Relaxed structures from a DFT study of an O vacancy in amorphous InGaZnO4 (cooled at 3 K/ps)

They can include metastable forms and reference structures, such as a clean host or a free molecule. Learned potentials proposed many of the starting structures, and made any amorphous part.

A periodic cell (Ga24In24O95Zn24, charge +2), relaxed in r2SCAN:
167
Lattice="12.899 0 0 0 12.899 0 0 0 12.899" pbc="T T T"
O 5.575 6.438 0.154
O 1.647 2.902 0.28
O 5.242 3.691 0.473
O 11.003 8.491 0.502
O 2.235 7.678 0.553
O 8.069 7.85 0.753
O 8.676 10.865 0.771
In 9.526 3.864 0.905
O 12.883 5.189 0.881
Ga 9.749 7.168 0.931
Zn 2.024 0.913 1.036
Ga 5.321 1.162 1.112
O 3.382 10.235 1.133
Zn 3.397 3.463 1.248
Zn 1.521 9.556 1.167
In 12.637 3.165 1.318
Ga 6.134 5.071 1.282
In 4.403 8.123 1.263
O 5.184 12.195 1.312
In 8.386 0.014 1.429
Zn 10.38 10.059 1.442
O 7.043 1.635 1.527
Ga 11.626 0.04 1.717
O 3.686 1.636 1.708
In 1.578 6.134 1.851
Zn 7.618 9.405 1.946
O 10.136 1.078 2.045
O 7.8 4.374 1.957
O 0.151 1.237 2.107
Ga 3.734 11.579 2.361
O 2.852 4.685 2.528
O 10.984 3.81 2.621
O 9.875 6.479 2.646
O 5.798 9.092 2.568
O 11.297 11.355 2.578
O 2.165 12.458 2.705
O 5.848 5.917 2.87
O 3.236 7.344 2.893
O 9.276 9.381 3.037
O 1.161 9.626 3.032
Zn 7.075 2.605 3.335
O 7.977 12.093 3.365
Zn 11.602 5.64 3.473
In 7.877 5.836 3.528
O 0.525 6.806 3.505
Zn 10.314 2.222 3.607
Ga 1.135 0.744 3.688
O 5.516 1.466 3.758
In 4.029 5.68 3.977
Ga 1.945 8.223 3.97
O 4.619 11.377 4.01
O 2.049 2.237 4.118
Zn 10.047 8.008 4.125
In 9.719 11.163 4.085
Zn 6.247 12.606 4.078
Ga 5.105 9.492 4.215
Ga 3.917 2.026 4.429
O 8.584 1.938 4.523
In 0.166 10.531 4.585
O 12.735 12.676 4.573
O 7.279 4.178 4.746
O 3.476 8.983 4.875
O 4.171 3.751 5.031
O 8.399 7.107 5.04
O 12.824 4.514 5.14
O 11.123 9.878 5.096
O 11.154 6.783 5.16
O 11.232 2.107 5.338
Zn 1.832 3.786 5.368
O 6.426 9.38 5.471
Zn 3.38 11.893 5.521
O 2.344 5.762 5.618
O 5.223 6.352 5.633
O 0.986 8.546 5.662
In 0.277 6.552 5.806
O 9.943 12.507 5.764
Ga 11.633 0.418 5.925
Ga 8.422 0.659 5.856
O 3.59 0.848 5.872
Zn 8.566 3.413 5.931
Zn 5.804 4.381 5.916
Zn 6.735 7.542 6.039
O 6.831 12.681 6.033
O 1.604 11.177 6.081
Ga 11.638 3.666 6.187
Zn 9.64 6.484 6.47
O 9.98 4.495 6.65
In 2.662 9.343 6.796
Zn 11.122 9.318 6.899
In 6.369 10.849 6.916
O 4.256 10.894 6.971
In 3.749 5.979 7.146
O 1.877 2.952 7.216
O 8.022 1.924 7.279
O 12.517 0.459 7.501
Ga 3.011 1.538 7.478
O 7.595 6.992 7.719
O 5.419 4.66 7.786
O 10.321 7.841 7.85
O 0.077 6.253 7.939
O 3.611 7.865 7.895
O 12.074 3.435 7.98
O 11.972 10.55 8.038
In 0.864 11.779 8.044
Zn 6.184 1.012 8.066
O 4.594 2.077 8.284
O 7.785 10.151 8.253
In 1.002 4.438 8.537
O 2.709 0.112 8.716
Zn 10.451 4.31 8.658
O 2.308 10.333 8.736
Ga 4.027 11.349 8.821
O 5.843 12.125 8.773
Zn 11.954 1.677 8.867
O 2.999 5.009 8.869
Ga 8.442 2.454 9.042
In 8.618 8.306 8.995
Ga 4.297 3.682 9.147
In 6.733 5.659 9.083
O 8.464 4.308 9.214
Zn 11.768 7.173 9.166
O 5.082 9.784 9.426
O 10.115 2.087 9.588
Ga 4.206 8.197 9.59
Ga 6.747 10.544 9.776
Ga 11.417 10.675 9.786
O 7.005 1.762 9.911
O 10.763 5.533 10.121
O 5.402 6.99 10.237
O 0.25 11.477 10.242
O 11.393 8.86 10.309
O 5.546 4.305 10.428
O 3.152 2.753 10.519
O 8.066 6.638 10.541
O 0.509 4.178 10.572
O 10.151 11.665 10.592
O 12.44 1.31 10.652
O 2.727 8.303 10.71
O 7.962 9.3 10.727
In 3.399 0.746 10.844
In 1.921 10.249 10.833
O 3.686 11.529 10.861
Ga 9.083 5.193 10.996
Zn 7.105 0.355 11.197
O 6.749 11.44 11.413
In 10.496 1.173 11.518
Ga 1.967 3.714 11.548
Zn 4.62 5.652 11.527
O 0.098 6.991 11.452
Ga 0.202 12.803 11.569
In 6.415 2.955 11.739
Zn 8.832 10.886 11.744
In 12.001 5.093 11.83
Ga 1.924 7.028 11.75
O 2.758 5.387 11.924
In 6.895 7.807 11.896
O 5.286 1.122 12.039
O 8.277 3.845 12.021
Ga 12.15 8.577 11.973
O 1.898 0.091 12.208
O 8.667 0.656 12.299
O 0.589 9.789 12.399
O 5.324 9.012 12.497
In 4.96 10.995 12.506
O 11.141 3.074 12.666
O 10.045 5.709 12.698
O 11.745 12.72 12.813

A periodic cell (Ga24In24O95Zn24, charge +2), relaxed in HSE06:
167
Lattice="12.899 0 0 0 12.899 0 0 0 12.899" pbc="T T T"
O 5.584 6.454 0.175
O 1.643 2.921 0.28
O 5.263 3.716 0.454
O 11.004 8.501 0.496
O 2.252 7.665 0.568
O 8.082 7.883 0.723
O 8.678 10.885 0.76
In 9.535 3.906 0.903
O 12.894 5.186 0.885
Ga 9.745 7.185 0.923
Zn 2.029 0.929 1.017
Ga 5.33 1.147 1.081
O 3.388 10.223 1.143
Zn 3.415 3.464 1.243
Zn 1.531 9.555 1.178
In 12.636 3.173 1.311
Ga 6.146 5.08 1.288
In 4.404 8.137 1.274
O 5.168 12.187 1.274
In 8.41 0.025 1.425
Zn 10.373 10.069 1.434
O 7.034 1.606 1.555
Ga 11.628 0.054 1.707
O 3.705 1.637 1.663
O 7.816 4.393 1.946
In 1.587 6.13 1.854
Zn 7.621 9.412 1.942
O 10.144 1.086 2.045
O 0.146 1.253 2.105
Ga 3.739 11.583 2.346
O 2.879 4.704 2.509
O 10.986 3.819 2.608
O 9.859 6.483 2.633
O 5.8 9.084 2.575
O 11.286 11.375 2.559
O 2.175 12.472 2.672
O 5.859 5.885 2.892
O 3.248 7.348 2.906
O 9.279 9.394 3.04
O 1.146 9.617 3.045
O 8.003 12.096 3.346
Zn 7.066 2.567 3.368
Zn 11.609 5.66 3.451
In 7.873 5.801 3.546
O 0.536 6.793 3.498
Zn 10.322 2.229 3.605
Ga 1.143 0.742 3.667
O 5.503 1.45 3.788
In 4.028 5.677 3.976
Ga 1.95 8.222 3.972
O 4.618 11.376 3.994
O 2.062 2.219 4.125
Zn 10.021 7.993 4.107
In 9.737 11.174 4.069
Zn 6.264 12.592 4.065
Ga 5.1 9.494 4.212
O 8.598 1.931 4.542
Ga 3.919 2.015 4.468
In 0.178 10.518 4.604
O 12.765 12.664 4.569
O 7.28 4.158 4.768
O 3.469 9.004 4.874
O 4.16 3.748 5.036
O 8.399 7.072 5.046
O 11.169 6.792 5.142
O 11.135 9.906 5.1
O 12.833 4.512 5.163
O 11.256 2.105 5.331
Zn 1.836 3.774 5.384
O 6.407 9.374 5.476
Zn 3.388 11.879 5.528
O 2.348 5.759 5.622
O 5.205 6.349 5.631
O 1.002 8.524 5.666
O 9.962 12.512 5.748
In 0.286 6.541 5.8
Ga 11.653 0.414 5.904
Ga 8.434 0.643 5.864
O 3.572 0.834 5.893
Zn 8.57 3.395 5.95
Zn 5.786 4.388 5.918
Zn 6.727 7.535 6.034
O 6.867 12.635 6.003
O 1.602 11.156 6.093
Ga 11.645 3.659 6.195
Zn 9.679 6.472 6.451
O 9.99 4.483 6.658
In 2.666 9.334 6.796
Zn 11.097 9.339 6.9
In 6.36 10.848 6.906
O 4.255 10.88 6.977
In 3.741 5.984 7.145
O 1.867 2.941 7.234
O 8.021 1.9 7.291
O 12.516 0.431 7.492
Ga 3.004 1.534 7.494
O 7.531 7.009 7.74
O 5.404 4.678 7.795
O 10.284 7.854 7.846
O 0.056 6.237 7.927
O 3.594 7.859 7.904
O 12.079 3.42 7.982
O 11.974 10.538 8.05
In 0.855 11.758 8.042
Zn 6.172 1.023 8.13
O 7.759 10.154 8.246
O 4.584 2.094 8.283
In 0.99 4.437 8.541
O 2.715 0.107 8.729
Zn 10.459 4.278 8.682
O 2.302 10.336 8.736
Zn 11.94 1.653 8.849
O 2.979 5.003 8.848
Ga 4.015 11.349 8.819
O 5.826 12.119 8.762
Ga 8.437 2.462 9.043
In 8.571 8.307 8.971
Ga 4.28 3.695 9.148
In 6.715 5.661 9.093
Zn 11.745 7.173 9.148
O 8.449 4.312 9.21
O 5.06 9.79 9.442
O 10.111 2.113 9.588
Ga 4.196 8.197 9.594
Ga 6.727 10.547 9.766
Ga 11.423 10.655 9.794
O 7.017 1.763 9.924
O 10.762 5.523 10.13
O 5.388 6.993 10.248
O 0.252 11.471 10.246
O 11.434 8.844 10.311
O 5.535 4.308 10.425
O 3.146 2.75 10.522
O 8.047 6.632 10.543
O 12.414 1.303 10.638
O 0.509 4.19 10.577
O 10.144 11.618 10.587
O 2.72 8.31 10.715
O 7.932 9.286 10.702
In 3.392 0.749 10.845
In 1.919 10.25 10.828
O 3.672 11.535 10.878
Ga 9.08 5.202 10.992
Zn 7.127 0.36 11.226
O 6.746 11.444 11.396
In 10.503 1.232 11.536
Ga 1.967 3.722 11.546
O 0.111 6.986 11.492
Zn 4.631 5.653 11.554
Ga 0.19 12.809 11.554
In 6.42 2.976 11.727
Zn 8.823 10.852 11.731
In 12.009 5.109 11.835
Ga 1.935 7.034 11.763
O 2.761 5.392 11.909
In 6.888 7.81 11.894
O 5.306 1.143 12.022
O 8.281 3.855 12.02
Ga 12.166 8.573 11.981
O 1.882 0.124 12.184
O 8.689 0.692 12.307
O 0.608 9.781 12.399
O 5.331 9.014 12.513
In 4.961 10.982 12.487
O 11.14 3.099 12.671
O 10.049 5.725 12.694
O 11.745 12.754 12.805

A periodic cell (Ga24In24O95Zn24, charge +2), relaxed in r2SCAN:
167
Lattice="12.899 0 0 0 12.899 0 0 0 12.899" pbc="T T T"
O 5.545 6.504 0.219
O 1.649 3.008 0.307
O 5.244 3.737 0.427
O 11.024 8.575 0.482
O 2.277 7.751 0.569
O 8.09 7.981 0.658
O 8.69 10.924 0.747
Zn 1.967 1.079 0.789
Ga 9.74 7.282 0.918
In 9.593 4.034 1.012
O 0.022 5.302 0.96
Ga 5.245 1.126 1.201
In 4.388 8.293 1.247
Zn 1.499 9.601 1.198
In 8.449 0.123 1.31
O 7.001 1.701 1.308
Zn 3.469 3.447 1.292
Ga 6.105 5.087 1.315
O 3.327 10.266 1.259
Zn 10.4 10.132 1.43
O 5.244 12.167 1.383
In 12.738 3.283 1.463
Ga 11.678 0.111 1.695
O 3.551 1.55 1.72
In 1.681 6.182 1.866
Zn 7.606 9.459 1.922
O 10.221 1.207 1.997
O 7.792 4.362 2.018
O 0.314 1.202 2.057
O 11.32 11.432 2.533
Ga 3.806 11.552 2.454
O 2.892 4.677 2.554
O 9.844 6.517 2.609
O 5.845 9.033 2.605
O 11.054 3.886 2.697
O 5.854 5.89 2.924
O 3.257 7.368 2.922
O 9.284 9.441 3.005
O 1.02 9.569 3.03
O 8.069 12.215 3.229
Zn 7.092 2.686 3.284
Zn 11.651 5.769 3.429
O 2.398 12.279 3.423
O 0.573 6.765 3.531
O 5.516 1.498 3.563
Zn 10.328 2.261 3.626
In 7.865 5.881 3.57
Ga 1.219 0.75 3.712
In 4.035 5.694 4.029
Ga 1.939 8.256 3.977
In 9.738 11.239 4.042
O 4.82 11.351 4.037
Zn 6.331 12.634 3.987
Zn 10.057 8.083 4.113
O 2.093 2.262 4.158
Ga 5.14 9.472 4.237
Ga 3.971 2.022 4.453
O 8.574 1.986 4.476
O 12.713 12.755 4.541
In 0.189 10.607 4.584
O 7.306 4.232 4.798
O 3.452 9.078 4.842
O 4.242 3.739 5.052
O 11.193 6.845 5.12
O 8.422 7.173 5.051
O 11.126 9.926 5.052
O 12.886 4.508 5.231
O 11.185 2.149 5.383
Zn 1.875 3.779 5.423
Zn 3.31 11.925 5.383
O 6.419 9.326 5.523
O 2.39 5.744 5.67
O 5.231 6.344 5.697
O 1.011 8.532 5.685
O 9.957 12.551 5.733
Ga 8.442 0.713 5.839
In 0.315 6.549 5.822
Ga 11.64 0.453 5.926
O 3.711 0.864 5.909
Zn 8.61 3.449 5.932
O 6.915 12.651 5.899
Zn 5.834 4.389 5.98
Zn 6.747 7.52 6.103
O 1.545 11.183 6.126
Ga 11.667 3.678 6.234
Zn 9.692 6.529 6.418
O 10.021 4.567 6.631
In 2.667 9.362 6.8
In 6.331 10.901 6.84
Zn 11.083 9.357 6.85
O 4.196 10.925 6.919
In 3.773 5.964 7.219
O 8.101 1.972 7.258
O 1.903 2.94 7.263
O 12.52 0.493 7.503
Ga 3.057 1.53 7.498
O 7.582 6.881 7.754
O 10.316 7.869 7.833
O 5.429 4.61 7.863
O 3.577 7.863 7.929
O 0.031 6.231 7.957
O 11.882 10.604 8.007
O 12.024 3.452 8.054
In 0.829 11.781 8.053
O 7.77 10.129 8.175
Zn 6.197 1.027 8.343
O 4.58 2.023 8.472
In 1.01 4.428 8.569
Zn 10.506 4.586 8.593
O 2.685 0.108 8.709
O 5.833 12.082 8.666
O 2.276 10.353 8.773
Ga 4.005 11.341 8.777
Zn 11.927 1.662 8.889
O 3.015 4.994 8.932
In 8.562 8.279 8.929
Ga 8.566 2.452 9.014
In 6.752 5.561 9.181
Zn 11.786 7.253 9.17
Ga 4.326 3.674 9.277
O 8.604 4.272 9.25
O 5.086 9.771 9.393
O 10.084 1.696 9.641
Ga 4.224 8.179 9.614
Ga 6.747 10.562 9.689
Ga 11.312 10.696 9.74
O 7.266 1.548 9.955
O 10.788 5.631 10.174
O 0.133 11.502 10.221
O 5.351 6.903 10.294
O 11.396 8.905 10.321
O 5.7 4.101 10.534
O 9.85 11.49 10.482
Zn 8.404 0.017 10.617
O 3.101 2.791 10.569
O 0.506 4.3 10.611
O 8.031 6.575 10.591
O 12.558 1.483 10.681
O 7.845 9.202 10.653
In 3.437 0.781 10.792
O 2.78 8.389 10.758
O 3.765 11.567 10.821
In 1.97 10.348 10.88
Ga 9.122 5.199 11.055
O 6.994 11.609 11.214
O 0.174 7.093 11.484
Ga 0.169 12.849 11.496
Ga 1.96 3.803 11.563
In 10.681 1.59 11.706
Zn 4.733 5.414 11.662
Ga 2.014 7.083 11.767
Zn 8.73 10.526 11.797
In 6.686 2.553 11.895
In 12.057 5.251 11.896
In 6.789 7.788 11.882
O 2.808 5.428 11.969
Ga 12.202 8.668 11.971
O 1.883 0.033 12.119
O 5.145 1.021 12.127
O 8.419 3.803 12.086
O 8.811 0.925 12.285
O 0.608 9.902 12.413
In 5.235 11.294 12.371
O 5.439 9.25 12.559
O 10.073 5.802 12.728
O 11.276 3.292 12.783
O 11.736 12.842 12.771

A periodic cell (Ga24In24O95Zn24, charge +2), relaxed in HSE06:
167
Lattice="12.899 0 0 0 12.899 0 0 0 12.899" pbc="T T T"
O 5.575 6.489 0.226
O 1.65 3.02 0.303
O 5.271 3.741 0.414
O 11.024 8.573 0.484
O 2.298 7.718 0.579
O 8.109 8.004 0.631
O 8.698 10.931 0.747
Zn 1.978 1.106 0.817
O 0.035 5.285 0.944
Ga 9.741 7.277 0.909
In 9.586 4.029 0.991
Ga 5.26 1.114 1.088
Zn 1.524 9.585 1.203
In 8.464 0.122 1.327
Zn 3.489 3.447 1.289
Ga 6.13 5.076 1.315
In 4.398 8.264 1.274
O 3.351 10.232 1.284
O 5.198 12.164 1.294
O 6.995 1.657 1.366
In 12.723 3.279 1.433
Zn 10.399 10.133 1.437
Ga 11.691 0.111 1.699
O 3.603 1.557 1.69
In 1.676 6.172 1.874
Zn 7.623 9.456 1.927
O 10.235 1.19 2.012
O 7.811 4.364 2.015
O 0.315 1.22 2.064
Ga 3.818 11.561 2.437
O 2.926 4.702 2.527
O 11.328 11.436 2.536
O 9.832 6.524 2.603
O 5.855 9.023 2.608
O 11.052 3.885 2.667
O 5.863 5.862 2.928
O 3.259 7.367 2.94
O 9.292 9.454 3.02
O 1.015 9.568 3.036
O 8.087 12.208 3.235
Zn 7.089 2.646 3.306
Zn 11.649 5.776 3.413
O 2.411 12.293 3.393
O 0.57 6.764 3.516
Zn 10.342 2.267 3.626
In 7.861 5.849 3.583
Ga 1.235 0.758 3.711
O 5.525 1.503 3.669
In 4.037 5.689 4.024
Ga 1.946 8.264 3.978
In 9.757 11.25 4.04
O 4.836 11.364 4.008
Zn 6.351 12.648 4.007
Zn 10.037 8.066 4.099
O 2.108 2.266 4.152
Ga 5.146 9.49 4.228
Ga 3.973 2.022 4.498
O 8.595 1.984 4.49
O 12.743 12.756 4.546
In 0.191 10.609 4.579
O 7.311 4.223 4.819
O 3.451 9.122 4.825
O 8.418 7.147 5.048
O 4.215 3.75 5.074
O 11.202 6.854 5.106
O 11.141 9.957 5.067
O 12.893 4.516 5.246
O 11.218 2.157 5.378
Zn 1.879 3.778 5.437
Zn 3.309 11.911 5.371
O 6.403 9.336 5.53
O 2.39 5.754 5.663
O 5.218 6.351 5.682
O 1.039 8.509 5.683
O 9.985 12.561 5.724
In 0.318 6.548 5.812
Ga 11.664 0.462 5.919
Ga 8.466 0.71 5.853
O 3.653 0.851 5.925
Zn 8.623 3.443 5.943
O 6.959 12.623 5.911
Zn 5.819 4.398 5.975
Zn 6.74 7.522 6.089
O 1.535 11.163 6.128
Ga 11.675 3.684 6.241
Zn 9.718 6.535 6.405
O 10.034 4.574 6.635
In 2.679 9.362 6.787
In 6.322 10.906 6.843
Zn 11.061 9.398 6.864
O 4.196 10.925 6.925
In 3.764 5.982 7.202
O 8.151 1.97 7.261
O 1.883 2.94 7.281
O 12.53 0.479 7.503
Ga 3.034 1.531 7.514
O 7.543 6.906 7.765
O 10.288 7.894 7.834
O 5.414 4.648 7.861
O 0.016 6.235 7.946
O 3.583 7.873 7.919
O 11.872 10.613 8.04
In 0.815 11.763 8.048
O 12.029 3.454 8.055
O 7.739 10.134 8.181
Zn 6.155 1.026 8.415
O 4.575 2.066 8.424
In 0.996 4.446 8.569
Zn 10.501 4.56 8.605
O 2.701 0.109 8.735
O 5.811 12.077 8.678
O 2.264 10.357 8.76
Ga 3.987 11.345 8.778
Zn 11.942 1.663 8.887
O 2.994 5.008 8.899
In 8.53 8.291 8.911
Ga 8.58 2.443 9.014
Ga 4.298 3.696 9.249
In 6.74 5.575 9.172
Zn 11.764 7.258 9.159
O 8.588 4.266 9.251
O 5.055 9.78 9.42
Ga 4.212 8.176 9.611
O 10.109 1.745 9.655
Ga 6.722 10.555 9.694
Ga 11.312 10.7 9.773
O 7.278 1.555 9.962
O 10.78 5.623 10.178
O 0.143 11.495 10.239
O 5.348 6.913 10.291
O 11.418 8.909 10.335
O 3.088 2.786 10.541
O 5.67 4.127 10.506
O 9.837 11.483 10.495
O 0.505 4.303 10.609
O 8.017 6.565 10.587
O 7.826 9.19 10.642
Zn 8.353 0.01 10.691
O 12.564 1.46 10.679
O 2.754 8.369 10.738
In 3.417 0.781 10.807
O 3.728 11.558 10.845
In 1.953 10.317 10.853
Ga 9.113 5.197 11.045
O 6.95 11.581 11.231
O 0.172 7.081 11.511
Ga 0.194 12.846 11.506
Ga 1.96 3.798 11.552
In 10.701 1.566 11.699
Zn 4.728 5.447 11.659
In 6.633 2.644 11.828
Ga 2.009 7.074 11.775
Zn 8.717 10.506 11.799
In 12.054 5.245 11.89
O 2.808 5.423 11.94
In 6.797 7.772 11.881
Ga 12.21 8.657 11.983
O 1.894 0.071 12.14
O 5.156 1.105 12.058
O 8.386 3.819 12.083
O 8.857 0.911 12.314
O 0.634 9.873 12.412
In 5.186 11.193 12.357
O 5.41 9.183 12.556
O 10.069 5.793 12.726
O 11.258 3.284 12.768
O 11.769 12.844 12.781

A periodic cell (Ga24In24O95Zn24, charge +2), relaxed in r2SCAN:
167
Lattice="12.899 0 0 0 12.899 0 0 0 12.899" pbc="T T T"
O 5.256 6.657 0.207
O 1.685 2.908 0.28
O 5.215 3.734 0.373
O 10.987 8.579 0.456
O 2.242 7.799 0.572
O 8.054 7.934 0.662
O 8.674 10.901 0.728
Zn 1.943 0.936 0.768
O 0.209 5.235 0.906
Ga 9.723 7.262 0.906
In 9.649 3.922 1.021
O 6.986 1.641 1.107
Ga 5.26 1.065 1.239
Zn 3.433 3.246 1.198
In 4.328 8.457 1.174
Zn 1.411 9.621 1.204
In 8.483 0.125 1.284
O 3.228 10.327 1.263
Ga 5.305 5.249 1.399
Zn 10.373 10.127 1.436
O 5.285 12.114 1.419
In 12.796 3.244 1.473
Ga 11.67 0.119 1.719
O 3.525 1.408 1.738
In 1.812 6.165 1.828
Zn 7.581 9.444 1.899
O 0.349 1.157 2.046
O 10.245 1.26 2.005
O 3.492 4.887 2.158
O 8.235 3.961 2.446
O 11.301 11.434 2.538
Ga 3.805 11.566 2.461
O 9.901 6.536 2.599
O 5.804 9.053 2.578
O 11.231 3.89 2.733
O 3.287 7.379 2.929
O 5.98 5.806 2.961
O 9.25 9.442 3.01
O 0.971 9.518 3.037
O 8.102 12.25 3.198
Zn 11.711 5.758 3.405
O 5.554 1.511 3.495
Zn 7.128 2.701 3.451
In 7.983 5.715 3.547
O 0.675 6.65 3.507
O 2.393 12.268 3.455
Zn 10.28 2.35 3.637
Ga 1.244 0.771 3.714
Ga 1.939 8.234 3.976
O 4.826 11.357 4.041
Zn 6.362 12.608 3.959
O 2.116 2.334 4.055
In 4.116 5.789 4.106
Zn 10.046 8.052 4.078
In 9.725 11.23 4.052
Ga 5.142 9.471 4.23
Ga 3.994 2.039 4.397
O 12.738 12.77 4.536
O 8.606 1.956 4.607
In 0.186 10.62 4.568
O 3.452 9.076 4.838
O 4.238 3.765 4.994
O 7.296 4.22 4.962
O 8.456 7.089 5.019
O 11.133 9.909 5.024
O 11.244 6.829 5.086
O 0.063 4.483 5.337
O 11.215 2.149 5.377
Zn 3.316 11.926 5.379
Zn 1.934 3.771 5.462
O 6.434 9.301 5.503
O 2.451 5.76 5.659
O 1.018 8.502 5.678
O 5.251 6.369 5.772
In 0.34 6.526 5.841
O 9.981 12.511 5.768
Ga 11.647 0.452 5.914
Ga 8.463 0.665 5.922
O 3.695 0.896 5.852
O 6.95 12.588 5.853
Zn 8.612 3.41 6.046
Zn 5.797 4.377 6.046
Zn 6.82 7.495 6.075
O 1.547 11.168 6.114
Ga 11.691 3.651 6.264
Zn 9.745 6.5 6.386
O 10.052 4.549 6.66
Zn 11.102 9.322 6.813
In 2.663 9.365 6.793
In 6.339 10.874 6.828
O 4.202 10.929 6.902
O 1.942 2.936 7.273
In 3.767 5.985 7.274
O 8.067 1.899 7.36
O 12.528 0.476 7.494
Ga 3.091 1.522 7.482
O 7.59 6.879 7.775
O 10.331 7.843 7.807
O 5.403 4.621 7.906
O 0.046 6.215 7.973
O 3.524 7.875 7.961
O 11.911 10.563 7.97
In 0.838 11.767 8.04
O 12.026 3.423 8.092
O 7.807 10.127 8.15
Zn 6.235 1.036 8.425
O 4.599 2.019 8.473
In 1.005 4.403 8.583
Zn 10.519 4.587 8.62
O 5.858 12.084 8.639
O 2.691 0.108 8.675
O 2.292 10.353 8.771
Ga 4.027 11.337 8.761
Zn 11.921 1.622 8.888
In 8.588 8.279 8.918
O 3.001 4.989 8.963
Ga 8.562 2.456 9.096
In 6.771 5.562 9.198
Zn 11.791 7.236 9.169
Ga 4.324 3.663 9.291
O 8.615 4.274 9.267
O 5.128 9.77 9.336
Ga 4.222 8.22 9.617
O 10.081 1.649 9.661
Ga 6.785 10.563 9.662
Ga 11.322 10.661 9.694
O 7.259 1.58 10.059
O 10.784 5.634 10.199
O 0.132 11.468 10.189
O 5.354 6.936 10.281
O 11.376 8.879 10.296
O 5.69 4.122 10.544
O 9.881 11.459 10.451
Zn 8.488 0.038 10.61
O 3.097 2.785 10.571
O 0.488 4.268 10.618
O 7.851 9.186 10.639
O 12.599 1.44 10.666
O 7.998 6.542 10.666
In 3.403 0.767 10.759
O 2.808 8.42 10.799
O 3.795 11.563 10.764
In 1.989 10.378 10.894
Ga 9.126 5.191 11.107
O 7.068 11.638 11.154
O 0.164 7.104 11.48
Ga 0.15 12.785 11.484
Ga 1.952 3.8 11.563
Zn 4.679 5.479 11.559
In 10.752 1.596 11.712
Ga 1.997 7.111 11.773
Zn 8.756 10.522 11.775
In 12.075 5.254 11.913
In 6.75 7.816 11.898
In 6.657 2.587 11.974
O 2.771 5.442 11.956
Ga 12.174 8.676 11.953
O 5.071 0.924 12.129
O 8.475 3.751 12.101
O 1.881 12.827 12.079
O 8.948 0.855 12.291
In 5.31 11.442 12.306
O 0.576 9.915 12.394
O 5.481 9.382 12.536
O 11.35 3.286 12.79
O 10.105 5.759 12.768
O 11.771 12.831 12.796
